Relaxed structures: Fm-3m Au(110) on Ibam Ba2ZnSb2(010)

9 cells of Au(110) on 2 of Ba2ZnSb2(010), with [1-11] along [001]; the film is strained by −2.1% and −4.6% in the plane and +5.8% along its normal. The learned potential PET-MAD placed the film on the substrate, for up to three pairs of terminations. DFT then relaxed up to 6 Å on each side of the interface, with the rest of the substrate held and the rest of the film rigid, and the same atoms of each slab alone.

The interface (Au72Ba32Sb32Zn16), relaxed in r2SCAN+rVV10:
152
Lattice="6.9684 0 0 0 14.4095 0 0 0 51.2" pbc="T T F"
Ba 3.49 1.533 6.508
Ba 0.003 5.69 6.506
Ba 3.49 8.738 6.508
Ba 0.003 12.895 6.506
Sb 0.005 2.134 6.853
Sb 3.488 5.096 6.852
Sb 0.005 9.339 6.853
Sb 3.488 12.3 6.852
Zn 1.747 3.612 8.423
Zn 5.229 3.614 8.425
Zn 1.747 10.817 8.423
Zn 5.229 10.819 8.425
Sb 3.49 2.128 9.941
Sb 0.005 5.089 9.942
Sb 3.49 9.333 9.941
Sb 0.005 12.294 9.942
Ba 0.007 1.453 10.351
Ba 3.486 5.762 10.355
Ba 0.007 8.658 10.351
Ba 3.486 12.967 10.355
Ba 3.484 2.139 13.522
Ba 0 5.066 13.522
Ba 3.484 9.344 13.522
Ba 0 12.271 13.522
Sb 0 1.48 13.896
Sb 3.484 5.725 13.896
Sb 0 8.684 13.896
Sb 3.484 12.93 13.896
Zn 1.742 0 15.461
Zn 5.226 0 15.461
Zn 1.742 7.205 15.461
Zn 5.226 7.205 15.461
Sb 3.484 1.48 17.027
Sb 0 5.725 17.027
Sb 3.484 8.684 17.027
Sb 0 12.93 17.027
Ba 0 2.139 17.4
Ba 3.484 5.066 17.4
Ba 0 9.344 17.4
Ba 3.484 12.271 17.4
Ba 3.484 1.464 20.609
Ba 0 5.741 20.609
Ba 3.484 8.668 20.609
Ba 0 12.946 20.609
Sb 0 2.123 20.983
Sb 3.484 5.082 20.983
Sb 0 9.328 20.983
Sb 3.484 12.287 20.983
Zn 1.742 3.602 22.548
Zn 5.226 3.602 22.548
Zn 1.742 10.807 22.548
Zn 5.226 10.807 22.548
Sb 3.484 2.123 24.114
Sb 0 5.082 24.114
Sb 3.484 9.328 24.114
Sb 0 12.287 24.114
Ba 0 1.464 24.487
Ba 3.484 5.741 24.487
Ba 0 8.668 24.487
Ba 3.484 12.946 24.487
Ba 3.398 9.318 27.648
Ba 3.525 2.126 27.674
Ba 6.888 5.069 27.674
Ba 0.036 12.289 27.674
Sb 3.351 5.692 28.046
Sb 6.859 8.695 28.047
Sb 3.546 12.945 28.04
Sb 0.078 1.526 28.076
Zn 1.774 0.005 29.637
Zn 5.335 0.037 29.618
Zn 1.607 7.206 29.617
Zn 5.087 7.168 29.557
Sb 3.58 1.542 31.124
Sb 3.328 8.678 31.1
Sb 0.059 12.887 31.145
Sb 6.833 5.695 31.173
Ba 3.481 12.171 31.43
Ba 3.404 5.174 31.61
Ba 6.735 9.195 31.579
Ba 0.081 2.194 31.701
Au 4.759 0.439 33.318
Au 0.608 13.828 33.605
Au 3.109 2.753 33.746
Au 5.813 6.315 33.683
Au 3.408 7.965 33.711
Au 0.986 4.528 33.944
Au 5.707 11.174 34.136
Au 1.142 9.584 34.275
Au 3.243 12.705 34.389
Au 5.512 3.625 35.001
Au 0.732 1.922 35.079
Au 3.417 5.42 35.117
Au 1.114 7.01 35.352
Au 5.708 8.593 35.359
Au 3.446 10.235 35.597
Au 5.631 13.605 35.639
Au 3.204 0.726 35.678
Au 0.992 11.908 35.723
Au 0.953 4.556 36.834
Au 5.649 6.137 36.772
Au 3.346 3.19 36.926
Au 3.372 7.74 36.893
Au 5.65 1.601 37.022
Au 1.037 9.361 37.145
Au 5.683 11.008 37.145
Au 0.968 14.335 37.107
Au 3.34 12.66 37.24
Au 1.018 2.328 38.533
Au 5.67 3.919 38.529
Au 3.342 5.454 38.525
Au 0.996 6.931 38.484
Au 5.65 8.529 38.501
Au 3.329 0.739 38.58
Au 3.361 10.165 38.57
Au 1.008 11.843 38.624
Au 5.66 13.498 38.59
Au 5.661 1.445 40.122
Au 3.338 3.046 40.122
Au 1.015 4.647 40.122
Au 5.661 6.248 40.122
Au 3.338 7.85 40.122
Au 1.015 9.451 40.122
Au 5.661 11.052 40.122
Au 3.338 12.653 40.122
Au 1.015 14.254 40.122
Au 3.34 0.644 41.655
Au 1.018 2.245 41.655
Au 5.663 3.846 41.655
Au 3.34 5.447 41.655
Au 1.018 7.048 41.655
Au 5.663 8.649 41.655
Au 3.34 10.25 41.655
Au 1.018 11.851 41.655
Au 5.663 13.452 41.655
Au 5.664 1.443 43.267
Au 3.341 3.044 43.267
Au 1.018 4.645 43.267
Au 5.664 6.246 43.267
Au 3.341 7.847 43.267
Au 1.018 9.448 43.267
Au 5.664 11.049 43.267
Au 3.341 12.65 43.267
Au 1.018 14.251 43.267
Au 3.344 0.642 44.692
Au 1.021 2.243 44.692
Au 5.667 3.844 44.692
Au 3.344 5.445 44.692
Au 1.021 7.046 44.692
Au 5.667 8.648 44.692
Au 3.344 10.249 44.692
Au 1.021 11.85 44.692
Au 5.667 13.451 44.692

The strained slab of Fm-3m Au(110) alone (Au72), relaxed in r2SCAN+rVV10:
72
Lattice="6.9684 0 0 0 14.4095 0 0 0 24" pbc="T T F"
Au 5.653 1.445 6.701
Au 3.33 3.046 6.701
Au 1.008 4.647 6.701
Au 5.653 6.248 6.701
Au 3.33 7.849 6.701
Au 1.008 9.45 6.701
Au 5.653 11.051 6.701
Au 3.33 12.652 6.701
Au 1.008 14.253 6.701
Au 3.33 0.644 8.113
Au 1.007 2.246 8.113
Au 5.653 3.847 8.113
Au 3.33 5.448 8.113
Au 1.007 7.049 8.113
Au 5.653 8.65 8.113
Au 3.33 10.251 8.113
Au 1.007 11.852 8.113
Au 5.653 13.453 8.113
Au 5.651 1.445 9.716
Au 3.328 3.047 9.716
Au 1.006 4.648 9.716
Au 5.651 6.249 9.716
Au 3.328 7.85 9.716
Au 1.006 9.451 9.716
Au 5.651 11.052 9.716
Au 3.328 12.653 9.716
Au 1.006 14.254 9.716
Au 3.328 0.645 11.218
Au 1.005 2.246 11.218
Au 5.651 3.847 11.218
Au 3.328 5.448 11.218
Au 1.005 7.049 11.218
Au 5.651 8.65 11.218
Au 3.328 10.251 11.218
Au 1.005 11.852 11.218
Au 5.651 13.454 11.218
Au 5.65 1.446 12.782
Au 3.328 3.047 12.782
Au 1.005 4.648 12.782
Au 5.65 6.249 12.782
Au 3.328 7.85 12.782
Au 1.005 9.451 12.782
Au 5.65 11.052 12.782
Au 3.328 12.653 12.782
Au 1.005 14.254 12.782
Au 3.33 0.644 14.315
Au 1.007 2.245 14.315
Au 5.653 3.846 14.315
Au 3.33 5.447 14.315
Au 1.007 7.048 14.315
Au 5.653 8.649 14.315
Au 3.33 10.25 14.315
Au 1.007 11.851 14.315
Au 5.653 13.453 14.315
Au 5.653 1.444 15.927
Au 3.33 3.044 15.927
Au 1.008 4.646 15.927
Au 5.653 6.247 15.927
Au 3.33 7.848 15.927
Au 1.008 9.449 15.927
Au 5.653 11.05 15.927
Au 3.33 12.651 15.927
Au 1.008 14.252 15.927
Au 3.333 0.643 17.352
Au 1.011 2.244 17.352
Au 5.656 3.845 17.352
Au 3.333 5.446 17.352
Au 1.011 7.047 17.352
Au 5.656 8.648 17.352
Au 3.333 10.249 17.352
Au 1.011 11.85 17.352
Au 5.656 13.451 17.352
